Relaxed point defects in Li8CdSn4Te3S10 (C2)

Each is one defect in a periodic cell, named by the atoms that it adds and removes. Nearby atoms may have rearranged, and its site needn't be the most stable one. Unless it was free, the lattice is the bulk crystal's, which may come from another functional.

Li in place of one Sn atom (Cd3Li25S30Sn11Te9, charge -2, atomic moments summing to 0.6 μB), loosely relaxed in r2SCAN:
78
Lattice="6.427 8.7462 0.0051 6.427 -8.7462 0.0051 -1.3859 0 -17" pbc="T T T"
Te 4.95 4.484 -16.943
Te 4.976 -1.41 -16.824
Li 2.843 0.355 -16.299
Li 9.149 3.201 -16.203
Li 8.699 -2.718 -16.041
S 1.194 -1.368 -15.664
S 7.641 1.349 -15.725
S 7.379 -4.635 -15.562
Sn -0.738 -0.17 -14.995
Sn 5.764 2.602 -15.036
Li 5.505 -3.458 -14.92
S 10.201 -1.423 -14.346
S 3.827 1.482 -14.274
S 3.247 -4.434 -14.16
Li 2.689 -2.144 -13.9
Li 2.237 3.313 -13.827
Li 8.478 0.215 -13.679
Te 6.284 -1.439 -13.11
Te 6.679 4.468 -13.105
Te 6.415 -7.074 -13.011
Li 4.095 -5.596 -12.283
Li 4.211 6.096 -12.33
Li 4.322 0.24 -12.234
S 2.572 -1.345 -11.587
S 2.601 4.438 -11.621
S 9.006 1.392 -11.548
Sn 7.093 -2.996 -11.064
Sn 0.645 -0.102 -10.978
Sn 7.156 2.737 -10.955
S 5.166 -4.37 -10.415
S 5.147 1.549 -10.371
S 5.153 7.262 -10.412
Li 3.234 -2.942 -9.865
Li 9.61 -0.119 -9.763
Li 3.152 2.923 -9.831
S 7.816 4.244 -9.166
S 7.771 -1.63 -9.133
S 1.335 1.345 -9.144
Cd 5.76 -5.94 -8.524
Cd 5.803 -0.153 -8.546
Cd 5.796 5.671 -8.517
S 3.77 -1.574 -7.875
S 3.766 4.258 -7.851
S 10.194 1.316 -7.845
Li 8.319 -2.972 -7.187
Li 1.915 -0.036 -7.216
Li 8.354 2.878 -7.192
S 6.371 -4.375 -6.572
S 6.388 1.466 -6.605
S 6.394 7.29 -6.597
Sn 4.428 2.77 -6.064
Sn 4.438 -3.022 -6.047
Sn 10.854 -0.155 -6.045
S 8.953 -1.425 -5.396
S 2.519 1.513 -5.417
S 8.961 4.437 -5.415
Li 7.314 -5.572 -4.664
Li 7.307 0.234 -4.694
Li 7.339 6.095 -4.678
Te 5.093 -7.198 -3.975
Te 5.078 -1.337 -3.979
Te 5.104 4.503 -4.014
Li 9.247 -2.614 -3.259
Li 2.823 0.301 -3.284
Li 9.307 3.266 -3.283
S 7.724 1.512 -2.674
S 7.653 -4.325 -2.647
S 1.219 -1.437 -2.609
Sn 5.772 2.68 -1.987
Sn 5.759 -3.092 -1.851
Sn 12.108 -0.271 -1.89
S 3.798 -4.375 -1.368
S 3.813 1.489 -1.427
S 10.182 -1.527 -1.315
Li 8.461 0.14 -0.768
Li 8.739 -5.443 -0.721
Li 2.204 -2.651 -0.715
Te 6.438 -7.09 -0.016

Cd in place of one S atom (Cd4Li24S29Sn12Te9, charge +2), loosely relaxed in r2SCAN:
78
Lattice="6.427 8.7462 0.0051 6.427 -8.7462 0.0051 -1.3859 0 -17" pbc="T T T"
Te 5.029 -7.092 -16.959
Te 5.032 -1.291 -16.964
Te 5.148 4.513 -16.993
Li 2.77 -5.305 -16.323
Li 9.305 -2.665 -16.233
Li 2.813 0.372 -16.215
S 7.653 -4.36 -15.602
S 1.235 -1.391 -15.598
S 7.816 1.582 -15.459
Sn 5.799 -3.039 -14.98
Sn -0.736 -0.232 -15.023
Sn 5.772 2.759 -14.933
S 10.217 -1.45 -14.294
S 3.858 1.513 -14.337
S 3.828 -4.236 -14.141
Li 9.646 2.222 -13.95
Li 2.16 -2.475 -13.651
Li 8.391 -0.059 -13.735
Li 2.321 3.316 -13.73
Te 6.485 -7.149 -13
Te 6.372 4.617 -12.929
Te 6.284 -1.366 -12.829
Li 4.144 0.361 -12.254
Li 4.039 6.088 -12.187
Cd 4.653 -5.149 -11.719
S 2.534 -1.328 -11.561
S 9.177 1.752 -11.578
S 2.489 4.37 -11.587
Sn 6.845 -3.383 -10.862
Sn 0.6 -0.135 -10.869
Sn 7.121 2.89 -10.89
S 5.266 1.468 -10.397
S 5.107 7.285 -10.346
Li 9.548 -0.121 -9.819
Li 3.257 2.894 -9.832
Li 2.83 -2.692 -9.662
S 7.668 -1.732 -9.232
S 1.345 1.364 -9.125
S 7.81 4.272 -9.051
Cd 5.838 -0.17 -8.458
Cd 5.746 5.685 -8.397
Cd 5.821 -6.332 -7.995
S 3.775 -1.556 -7.833
S 10.089 1.219 -7.804
S 3.767 4.216 -7.848
Li 8.355 -2.968 -7.237
Li 1.945 -0.036 -7.146
Li 8.324 2.853 -7.105
S 6.363 -4.338 -6.636
S 6.403 1.439 -6.553
S 6.391 7.323 -6.549
Sn 4.391 -3.052 -6.036
Sn 10.793 -0.242 -5.972
Sn 4.44 2.75 -6.044
S 2.517 1.52 -5.391
S 8.946 4.419 -5.366
S 8.917 -1.518 -5.345
Li 7.362 -5.53 -4.704
Li 7.391 0.247 -4.648
Li 7.364 6.114 -4.649
Te 5.077 -7.144 -4.011
Te 5.118 -1.28 -4.013
Te 5.148 4.499 -3.974
Li 2.858 0.386 -3.256
Li 9.329 -2.614 -3.201
Li 9.274 3.249 -3.238
S 7.723 -4.349 -2.625
S 1.281 -1.358 -2.611
S 7.758 1.454 -2.561
Sn 5.811 -3.098 -2.018
Sn 12.174 -0.196 -1.977
Sn 5.806 2.664 -1.971
S 3.845 -4.268 -1.391
S 10.276 -1.43 -1.286
S 3.857 1.482 -1.326
Li 2.295 -2.508 -0.758
Li 8.712 -5.5 -0.74
Li 8.75 0.34 -0.631

Cd in place of one S atom (Cd4Li24S29Sn12Te9, charge -2), relaxed in r2SCAN:
78
Lattice="6.427 8.7462 0.0051 6.427 -8.7462 0.0051 -1.3859 0 -17" pbc="T T T"
Te 5.279 -6.369 -16.761
Te 5.204 -1.693 -16.769
Li 9.412 -2.424 -16.309
Li 3.021 0.106 -16.293
Li 2.682 -5.429 -16.135
Cd 1.849 3.775 -16.038
S 1.138 -1.288 -15.731
S 7.605 1.426 -15.67
Sn -0.741 0.1 -15.257
Sn 5.709 2.666 -15
Sn 5.596 -3.873 -14.726
S 10.225 -1.16 -14.452
S 3.744 1.451 -14.373
S 3.245 -4.285 -14.121
Li 1.971 -2.385 -13.717
Li 8.488 0.378 -13.667
Li 2.346 3.076 -13.264
Te 6.328 -7.043 -12.952
Te 6.301 -1.301 -13.043
Te 6.156 4.519 -12.966
Li 4.017 6.302 -12.375
Li 4.184 0.208 -12.266
Li 3.942 -5.514 -12.23
S 2.444 -1.343 -11.574
S 8.846 1.513 -11.508
S 2.524 4.6 -11.474
Sn 6.97 -2.897 -10.949
Sn 0.575 -0.046 -10.912
Sn 6.95 2.805 -10.918
S 5.056 -4.297 -10.395
S 4.978 1.528 -10.36
S 5.038 7.367 -10.417
Li 3.093 -2.919 -9.816
Li 3.069 2.963 -9.758
Li 9.514 -0.001 -9.703
S 7.682 -1.531 -9.069
S 1.278 1.383 -9.091
S 7.659 4.288 -9.142
Cd 5.674 -5.914 -8.518
Cd 5.669 -0.111 -8.492
Cd 5.656 5.752 -8.509
S 3.692 -1.583 -7.823
S 10.181 1.345 -7.773
S 3.696 4.262 -7.813
Li 8.309 -2.917 -7.173
Li 1.864 -0.036 -7.168
Li 8.325 2.885 -7.215
S 6.383 -4.338 -6.636
S 6.359 1.482 -6.598
S 6.367 7.3 -6.615
Sn 4.431 -3.06 -6.041
Sn 4.391 2.763 -6.045
Sn 10.903 -0.08 -5.922
S 8.973 -1.384 -5.436
S 2.52 1.47 -5.367
S 9.01 4.344 -5.408
Li 7.165 -5.707 -4.814
Li 7.365 6 -4.803
Li 7.372 0.257 -4.724
Te 5.176 -1.337 -3.999
Te 5.122 4.485 -4.015
Te 5.225 -7.358 -3.739
Li 9.28 -2.582 -3.376
Li 2.874 0.09 -3.337
Li 9.467 3.156 -3.298
S 7.685 -4.311 -2.956
S 1.346 -1.661 -2.792
S 7.812 1.445 -2.659
Sn 5.883 2.668 -2.052
Sn 5.834 -3.178 -1.963
Li 2.165 2.787 -1.61
Sn 5.954 8.207 -1.503
S 3.876 -4.381 -1.387
S 10.177 -1.695 -1.433
S 4.008 1.329 -1.412
Li 2.406 -2.546 -0.873
Li 8.665 0.065 -0.757
Te 6.608 4.507 -0.058

Cd in place of one S atom (Cd4Li24S29Sn12Te9, charge -4), relaxed in r2SCAN:
78
Lattice="6.427 8.7462 0.0051 6.427 -8.7462 0.0051 -1.3859 0 -17" pbc="T T T"
Te 5.369 -6.01 -16.961
Te 5.21 -1.722 -16.764
Li 9.388 -2.524 -16.263
Li 2.945 -0.021 -16.214
Li 9.069 3.331 -16.203
Cd 1.852 3.728 -16.157
S 1.177 -1.532 -15.65
S 7.61 1.38 -15.623
Sn -0.922 -0.203 -15.467
Sn 5.706 2.635 -14.976
Sn 5.666 -3.875 -14.722
S 10.153 -1.547 -14.283
S 3.712 1.465 -14.345
S 3.319 -4.377 -14.126
Li 2.066 -2.47 -13.672
Li 8.521 0.15 -13.682
Li 2.189 3.127 -13.338
Te 6.267 -7.156 -13.062
Te 6.204 -1.288 -12.983
Te 6.191 4.487 -12.943
Li 4.01 -5.627 -12.265
Li 4.109 0.242 -12.213
Li 4.013 6.125 -12.237
S 2.417 -1.344 -11.517
S 8.838 1.446 -11.532
S 2.434 4.508 -11.412
Sn 6.919 -2.912 -10.936
Sn 0.528 -0.013 -10.948
Sn 6.967 2.762 -10.922
S 4.983 -4.292 -10.417
S 5.031 7.337 -10.371
S 4.975 1.53 -10.31
Li 3.07 -2.903 -9.77
Li 9.485 -0.058 -9.748
Li 3.031 2.929 -9.683
S 7.656 -1.553 -9.052
S 1.223 1.371 -9.057
S 7.661 4.257 -9.138
Cd 5.628 -5.891 -8.553
Cd 5.681 5.743 -8.477
Cd 5.652 -0.118 -8.445
S 10.109 1.358 -7.879
S 3.674 -1.566 -7.795
S 3.703 4.266 -7.761
Li 1.853 -0.036 -7.151
Li 8.317 2.909 -7.198
Li 8.27 -2.935 -7.136
S 6.304 -4.312 -6.688
S 6.37 1.498 -6.575
S 6.336 7.316 -6.58
Sn 10.852 -0.022 -6.008
Sn 4.403 2.765 -5.99
Sn 4.42 -2.974 -5.929
S 8.957 -1.346 -5.458
S 8.93 4.432 -5.439
S 2.527 1.467 -5.341
Li 7.166 -5.677 -4.919
Li 7.222 0.163 -4.693
Li 7.34 6.092 -4.691
Te 5.156 -7.23 -3.896
Te 5.134 4.481 -3.937
Te 5.192 -1.469 -3.825
Li 9.384 3.182 -3.371
Li 9.294 -2.396 -3.323
Li 2.973 0.049 -3.335
S 7.786 -4.2 -3.21
S 1.274 -1.512 -2.682
S 7.811 1.395 -2.675
Sn 5.905 2.612 -1.992
Li 2.259 2.873 -1.88
Sn 6.056 -3.765 -1.578
S 3.734 -4.366 -1.471
Sn 12.337 -0.229 -1.496
S 10.255 -1.606 -1.36
S 3.989 1.328 -1.359
Li 2.547 -2.408 -0.89
Li 8.631 0.048 -0.716
Te 6.681 4.481 -0.049

Cd in place of one S atom (Cd4Li24S29Sn12Te9, charge +1, atomic moments summing to 0.6 μB), loosely relaxed in r2SCAN:
78
Lattice="6.427 8.7462 0.0051 6.427 -8.7462 0.0051 -1.3859 0 -17" pbc="T T T"
Te 5.03 -7.092 -16.975
Te 5.118 4.509 -16.971
Te 5.059 -1.354 -16.886
Li 2.77 -5.306 -16.264
Li 9.258 -2.648 -16.215
Li 2.818 0.335 -16.221
S 7.646 -4.389 -15.589
S 1.211 -1.412 -15.603
S 7.788 1.553 -15.461
Sn -0.741 -0.214 -15.017
Sn 5.757 -3.155 -14.867
Sn 5.755 2.735 -14.924
S 10.173 -1.399 -14.312
S 3.837 1.482 -14.331
S 3.776 -4.328 -14.091
Li 9.674 2.137 -13.886
Li 2.158 -2.526 -13.661
Li 2.281 3.275 -13.683
Li 8.287 -0.056 -13.649
Te 6.384 -7.123 -13.004
Te 6.353 4.579 -12.942
Te 6.256 -1.487 -12.738
Li 4.151 0.306 -12.252
Li 4.055 6.129 -12.228
S 8.935 1.506 -11.651
S 2.508 -1.34 -11.583
S 2.612 4.369 -11.571
Cd 4.482 -5.394 -11.303
Sn 0.608 -0.101 -10.887
Sn 7.028 2.811 -10.903
Sn 7.021 -3.382 -10.65
S 5.112 7.306 -10.378
S 5.166 1.426 -10.346
Li 9.599 -0.064 -9.789
Li 3.225 2.867 -9.802
Li 2.895 -2.754 -9.712
S 7.857 -1.601 -9.115
S 1.281 1.413 -9.139
S 7.776 4.241 -9.11
Cd 5.622 -5.924 -8.613
Cd 5.736 5.698 -8.451
Cd 5.902 -0.18 -8.433
S 3.795 -1.541 -7.861
S 10.122 1.321 -7.847
S 3.765 4.232 -7.829
Li 8.375 -2.92 -7.156
Li 1.929 0.02 -7.19
Li 8.344 2.887 -7.126
S 6.352 -4.355 -6.719
S 6.417 7.329 -6.597
S 6.431 1.469 -6.537
Sn 4.432 -3.041 -6.069
Sn 10.863 -0.142 -6.065
Sn 4.464 2.768 -6.038
S 2.562 1.516 -5.381
S 8.968 4.456 -5.373
S 9.006 -1.424 -5.341
Li 7.373 -5.532 -4.774
Li 7.377 6.147 -4.681
Li 7.432 0.28 -4.641
Te 5.123 -7.104 -4.026
Te 5.157 -1.283 -4.014
Te 5.168 4.51 -3.982
Li 2.898 0.374 -3.26
Li 9.307 3.265 -3.251
Li 9.361 -2.582 -3.227
S 7.748 -4.333 -2.665
S 1.295 -1.355 -2.623
S 7.778 1.475 -2.543
Sn 5.831 -3.102 -2.009
Sn 12.183 -0.176 -2.007
Sn 5.815 2.683 -1.977
S 3.865 -4.281 -1.374
S 10.294 -1.423 -1.301
S 3.873 1.485 -1.328
Li 8.711 -5.496 -0.754
Li 2.282 -2.534 -0.763
Li 8.745 0.32 -0.615

Cd in place of one S atom (Cd4Li24S29Sn12Te9, charge -3, atomic moments summing to 0.6 μB), loosely relaxed in r2SCAN:
78
Lattice="6.427 8.7462 0.0051 6.427 -8.7462 0.0051 -1.3859 0 -17" pbc="T T T"
Te 5.21 -1.706 -16.796
Li 9.367 -2.564 -16.254
Li 2.96 0.002 -16.226
Li 9.057 3.313 -16.205
Cd 1.81 3.654 -16.248
S 1.199 -1.519 -15.624
S 7.594 1.393 -15.609
Sn -0.916 -0.29 -15.489
Sn 5.696 2.656 -14.964
Sn 5.643 -3.818 -14.744
S 3.707 1.467 -14.36
S 10.142 -1.52 -14.296
S 3.314 -4.364 -14.161
Li 8.513 0.184 -13.673
Li 2.046 -2.489 -13.637
Li 2.156 3.085 -13.372
Te 6.222 -7.208 -13.151
Te 6.215 -1.335 -13.015
Te 6.188 4.491 -12.924
Li 3.99 -5.633 -12.292
Li 4.114 0.229 -12.238
Li 4.007 6.129 -12.236
S 2.42 -1.346 -11.526
S 8.832 1.446 -11.526
S 2.426 4.482 -11.464
Sn 0.513 -0.031 -10.994
Sn 6.921 -2.948 -10.928
Sn 6.964 2.761 -10.901
S 4.978 -4.32 -10.429
S 5.025 7.337 -10.374
S 4.98 1.504 -10.324
Li 3.072 -2.911 -9.766
Li 9.487 -0.047 -9.725
Li 3.042 2.923 -9.714
S 7.658 -1.571 -9.061
S 1.207 1.37 -9.123
S 7.661 4.256 -9.122
Cd 5.624 -5.902 -8.547
Cd 5.689 5.754 -8.466
Cd 5.658 -0.127 -8.443
S 3.677 -1.571 -7.785
S 10.115 1.356 -7.827
S 3.705 4.267 -7.777
Li 1.853 -0.016 -7.177
Li 8.311 2.915 -7.166
Li 8.275 -2.936 -7.125
S 6.307 -4.326 -6.674
S 6.366 1.49 -6.565
S 6.35 7.325 -6.56
Sn 10.864 -0.03 -5.969
Sn 4.408 2.778 -6.004
Sn 4.416 -2.993 -5.933
S 8.973 -1.357 -5.421
S 8.917 4.445 -5.4
S 2.536 1.478 -5.339
Li 7.194 -5.656 -4.894
Li 7.229 0.158 -4.685
Li 7.348 6.134 -4.647
Te 5.14 4.488 -3.947
Te 5.18 -7.226 -3.85
Te 5.203 -1.5 -3.804
Li 9.386 3.178 -3.357
Li 9.348 -2.37 -3.281
Li 3.025 0.082 -3.344
S 7.83 -4.181 -3.167
S 7.812 1.404 -2.674
S 1.302 -1.419 -2.617
Sn 5.91 2.628 -2.001
Li 2.239 2.802 -1.933
Sn 6.028 -3.723 -1.624
Sn 12.369 -0.181 -1.458
S 3.72 -4.368 -1.447
S 4.003 1.329 -1.364
S 10.294 -1.493 -1.305
Li 2.538 -2.42 -0.848
Li 8.618 0.122 -0.702
Te 6.7 -6.102 -0.053
Te 6.663 4.487 -0.039

Cd in place of one Te atom (Cd4Li24S30Sn12Te8, charge +2), loosely relaxed in r2SCAN:
78
Lattice="6.427 8.7462 0.0051 6.427 -8.7462 0.0051 -1.3859 0 -17" pbc="T T T"
Te 5.015 -1.235 -16.937
Li 9.234 -2.62 -16.258
Li 2.758 0.429 -16.236
Li 8.846 3.547 -16.02
S 1.229 -1.433 -15.666
S 7.651 1.512 -15.662
S 7.63 -4.354 -15.61
Sn 5.724 -3.1 -14.958
Sn 5.68 2.67 -14.981
Sn -0.576 -0.529 -14.53
S 10.142 -1.393 -14.35
S 3.814 -4.365 -14.338
S 3.754 1.464 -14.32
Li 2.244 -2.634 -13.676
Li 8.56 0.409 -13.718
Li 2.211 3.247 -13.729
Te 6.385 -1.314 -12.95
Te 6.36 4.499 -12.984
Te 6.388 -7.158 -12.918
Li 4.081 -5.575 -12.26
Li 4.122 0.244 -12.257
Li 4.065 6.008 -12.249
S 2.512 -1.437 -11.594
S 8.933 1.484 -11.624
S 2.478 4.339 -11.596
Sn 7.044 -3.108 -10.895
Sn 7.055 2.733 -10.898
Sn 0.65 -0.208 -10.796
S 5.087 -4.412 -10.403
S 5.095 1.441 -10.395
S 5.088 7.249 -10.417
Li 9.544 -0.083 -9.871
Li 3.157 -2.985 -9.81
Li 3.146 2.829 -9.802
S 7.745 -1.622 -9.142
S 1.307 1.312 -9.075
S 7.754 4.216 -9.142
Cd 5.678 -6.028 -8.482
Cd 5.745 -0.176 -8.496
Cd 5.714 5.59 -8.519
S 3.719 -1.599 -7.87
S 10.082 1.273 -7.936
S 3.698 4.191 -7.868
Li 8.285 -3.024 -7.218
Li 8.298 2.855 -7.171
Li 1.881 -0.08 -7.144
S 6.354 7.221 -6.662
S 6.344 -4.4 -6.607
S 6.363 1.43 -6.592
Sn 10.779 -0.274 -6.226
Sn 4.383 -3.107 -6.119
Sn 4.396 2.723 -6.092
S 8.912 -1.512 -5.436
S 2.519 1.467 -5.368
S 8.913 4.433 -5.382
Li 7.291 -5.643 -4.762
Li 7.415 0.253 -4.743
Li 7.339 6.151 -4.695
Te 5.057 -7.285 -4.187
Te 5.105 -1.279 -4.086
Te 5.128 4.496 -4.04
Li 9.339 3.163 -3.376
Li 9.451 -2.521 -3.308
Li 2.855 0.322 -3.256
S 7.76 1.452 -2.656
S 1.273 -1.4 -2.602
S 7.589 -4.461 -2.493
Sn 5.809 2.651 -2.068
Sn 5.773 -2.917 -2.009
Sn 12.22 -0.13 -1.898
S 3.827 1.514 -1.37
Cd 6.051 -6.199 -1.257
S 4.022 -4.472 -1.344
S 10.286 -1.427 -1.317
Li 2.132 -2.667 -0.778
Li 2.769 3.597 -0.818
Li 8.696 0.302 -0.749
Te 6.402 4.475 -0.012

Cd in place of one Te atom (Cd4Li24S30Sn12Te8, charge -2), loosely relaxed in r2SCAN:
78
Lattice="6.427 8.7462 0.0051 6.427 -8.7462 0.0051 -1.3859 0 -17" pbc="T T T"
Li 9.174 -2.545 -16.177
Li 2.729 0.19 -16.223
Li 2.522 -5.157 -16.147
S 7.698 1.516 -15.689
S 1.204 -1.569 -15.638
S 7.691 -4.38 -15.549
Sn -0.835 -0.16 -15.422
Sn 5.679 -3.251 -14.991
Sn 5.709 2.645 -15.019
S 3.785 1.424 -14.356
S 10.214 -1.472 -14.336
S 3.708 -4.32 -14.208
Li 8.663 0.267 -13.787
Li 2.154 -2.495 -13.68
Li 2.137 3.134 -13.634
Te 6.373 -7.257 -13.026
Te 6.362 -1.353 -13.013
Te 6.357 4.493 -12.989
Li 4.224 -5.69 -12.263
Li 4.126 0.207 -12.279
Li 4.121 6.109 -12.319
S 8.932 1.448 -11.628
S 2.548 4.398 -11.564
S 2.521 -1.424 -11.529
Sn 7.061 2.737 -10.961
Sn 7.057 -3.094 -10.941
Sn 0.614 -0.111 -10.945
S 5.089 -4.373 -10.385
S 5.094 1.444 -10.406
S 5.109 7.261 -10.397
Li 3.137 -2.976 -9.792
Li 9.591 -0.08 -9.841
Li 3.127 2.838 -9.783
S 7.735 -1.605 -9.156
S 7.729 4.202 -9.155
S 1.321 1.301 -9.082
Cd 5.736 -6 -8.498
Cd 5.734 -0.161 -8.498
Cd 5.733 5.677 -8.497
S 10.145 1.307 -7.916
S 3.732 -1.604 -7.842
S 3.734 4.204 -7.844
Li 8.327 -2.975 -7.203
Li 1.874 -0.082 -7.154
Li 8.336 2.839 -7.215
S 6.376 -4.374 -6.608
S 6.372 1.443 -6.59
S 6.356 7.262 -6.597
Sn 4.412 -3.087 -6.051
Sn 10.849 -0.109 -6.057
Sn 4.403 2.737 -6.042
S 8.945 -1.423 -5.464
S 2.533 1.447 -5.366
S 8.923 4.398 -5.433
Li 7.243 -5.686 -4.726
Li 7.338 0.207 -4.713
Li 7.346 6.106 -4.677
Te 5.093 -7.259 -3.969
Te 5.111 -1.367 -3.982
Te 5.107 4.488 -4.011
Li 9.329 3.141 -3.355
Li 9.313 -2.492 -3.309
Li 2.807 0.252 -3.213
S 7.758 -4.315 -2.777
S 1.251 -1.479 -2.656
S 7.685 1.426 -2.638
Sn 5.784 -3.242 -2.003
Sn 5.755 2.645 -1.983
Sn 12.303 -0.16 -1.566
S 3.774 -4.367 -1.444
S 10.261 -1.566 -1.348
S 3.771 1.505 -1.313
Li 8.937 -5.173 -0.841
Li 2.287 -2.542 -0.81
Li 8.735 0.196 -0.769
Cd 6.408 -6.333 -0.016
Te 6.428 -1.412 0.005
Te 6.419 4.487 0

Cd in place of one Te atom (Cd4Li24S30Sn12Te8, charge -4), loosely relaxed in r2SCAN:
78
Lattice="6.427 8.7462 0.0051 6.427 -8.7462 0.0051 -1.3859 0 -17" pbc="T T T"
Te 5.012 -1.542 -16.836
Li 2.504 0.264 -16.217
Li 8.918 3.376 -16.166
Li 9.171 -2.411 -16.063
Sn 5.43 -4.331 -15.915
S 7.592 1.403 -15.667
S 1.05 -1.563 -15.534
S 7.787 -4.225 -15.392
Sn -0.831 -0.032 -15.135
Sn 5.623 2.621 -15.066
S 3.728 1.404 -14.3
S 3.665 -4.449 -14.248
S 10.185 -1.334 -14.211
Li 2.376 -2.469 -13.756
Li 8.414 0.224 -13.656
Li 2.191 3.207 -13.599
Te 6.216 -1.403 -13.132
Te 6.365 4.49 -13.066
Te 6.401 -7.156 -12.874
Li 4.149 6.077 -12.299
Li 4.169 -5.61 -12.244
Li 4.245 0.201 -12.238
S 8.918 1.494 -11.593
S 2.534 -1.4 -11.519
S 2.53 4.464 -11.502
Sn 7.012 -2.938 -11.081
Sn 7.025 2.781 -10.992
Sn 0.644 -0.119 -10.873
S 5.105 -4.32 -10.375
S 5.05 1.538 -10.361
S 5.111 7.284 -10.371
Li 3.163 -2.962 -9.799
Li 9.545 -0.064 -9.848
Li 3.094 2.911 -9.751
S 7.733 -1.58 -9.154
S 7.734 4.235 -9.17
S 1.32 1.326 -9.028
Cd 5.748 -5.911 -8.513
Cd 5.777 -0.105 -8.533
Cd 5.727 5.657 -8.496
S 3.742 -1.536 -7.879
S 10.171 1.335 -7.941
S 3.743 4.22 -7.798
Li 8.332 -2.947 -7.244
Li 8.342 2.871 -7.217
Li 1.906 -0.044 -7.118
S 6.373 -4.3 -6.586
S 6.402 1.463 -6.595
S 6.398 7.258 -6.617
Sn 4.413 -2.983 -6.063
Sn 10.885 -0.117 -6.124
Sn 4.453 2.783 -5.966
S 9.024 -1.45 -5.48
S 8.948 4.466 -5.452
S 2.544 1.494 -5.359
Li 7.376 -5.54 -4.704
Li 7.477 0.234 -4.708
Li 7.235 6.036 -4.654
Te 5.213 -7.18 -4.13
Te 5.042 -1.179 -4.031
Te 5.201 4.304 -3.821
Li 9.421 3.233 -3.367
Li 9.429 -2.549 -3.325
Li 2.607 0.373 -3.071
S 7.726 -4.206 -2.722
S 1.126 -1.491 -2.655
S 8.138 1.376 -2.744
Sn 5.756 -3.03 -2.055
Sn 5.839 1.957 -2.026
Sn 12.185 -0.065 -1.793
S 3.819 -4.304 -1.454
S 10.313 -1.556 -1.325
S 2.937 1.551 -1.026
Li 8.664 0.109 -0.776
Li 3.054 3.881 -0.75
Li 2.132 -2.601 -0.743
Cd 7.014 -6.828 -0.238
Te 6.327 4.282 -0.168

Cd in place of one Te atom (Cd4Li24S30Sn12Te8, charge +3, atomic moments summing to 0.6 μB), loosely relaxed in r2SCAN:
78
Lattice="6.427 8.7462 0.0051 6.427 -8.7462 0.0051 -1.3859 0 -17" pbc="T T T"
Te 5.018 -1.219 -16.901
Li 9.262 -2.644 -16.222
Li 2.745 0.439 -16.206
Li 8.867 3.555 -16.008
S 1.237 -1.441 -15.653
S 7.649 -4.35 -15.603
S 7.671 1.521 -15.644
Sn 5.741 -3.116 -14.926
Sn 5.699 2.672 -14.95
Sn -0.551 -0.568 -14.462
S 3.829 -4.377 -14.321
S 10.152 -1.4 -14.331
S 3.772 1.463 -14.307
Li 2.269 -2.641 -13.669
Li 8.584 0.409 -13.698
Li 2.226 3.246 -13.722
Te 6.378 4.501 -12.966
Te 6.405 -7.168 -12.897
Te 6.395 -1.304 -12.938
Li 4.092 -5.587 -12.249
Li 4.121 0.238 -12.245
Li 4.068 6.006 -12.229
S 2.514 -1.445 -11.582
S 8.946 1.48 -11.596
S 2.484 4.336 -11.588
Sn 7.054 -3.103 -10.894
Sn 7.063 2.728 -10.884
Sn 0.664 -0.203 -10.783
S 5.095 -4.406 -10.401
S 5.093 1.449 -10.39
S 5.09 7.265 -10.395
Li 9.532 -0.092 -9.865
Li 3.161 -2.992 -9.811
Li 3.149 2.836 -9.799
S 7.746 -1.622 -9.126
S 1.332 1.31 -9.057
S 7.767 4.213 -9.128
Cd 5.723 5.57 -8.555
Cd 5.722 -6.01 -8.511
Cd 5.74 -0.179 -8.512
S 3.715 -1.6 -7.869
S 10.109 1.297 -7.907
S 3.701 4.209 -7.859
Li 8.271 -3.033 -7.224
Li 8.274 2.859 -7.165
Li 1.902 -0.074 -7.142
S 6.378 7.205 -6.659
S 6.345 -4.408 -6.595
S 6.361 1.425 -6.596
Sn 10.77 -0.364 -6.319
Sn 4.384 -3.109 -6.129
Sn 4.404 2.729 -6.1
S 8.911 -1.507 -5.424
S 2.521 1.478 -5.371
S 8.931 4.411 -5.373
Li 7.355 -5.592 -4.773
Li 7.415 0.282 -4.743
Li 7.334 6.088 -4.723
Te 5.007 -7.227 -4.249
Te 5.108 -1.257 -4.093
Te 5.131 4.475 -4.025
Li 9.433 -2.584 -3.334
Li 2.895 0.369 -3.277
Li 9.249 3.217 -3.321
S 1.288 -1.367 -2.623
S 7.742 1.451 -2.641
S 7.59 -4.429 -2.507
Sn 12.118 -0.268 -2.139
Sn 5.775 -2.865 -1.982
Sn 5.79 2.649 -2.041
Cd 5.926 -6.16 -1.594
S 3.811 1.501 -1.354
S 4.007 -4.443 -1.347
S 10.239 -1.422 -1.32
Li 2.733 3.572 -0.794
Li 2.088 -2.656 -0.732
Li 8.649 0.34 -0.715
Te 6.399 4.46 0.004
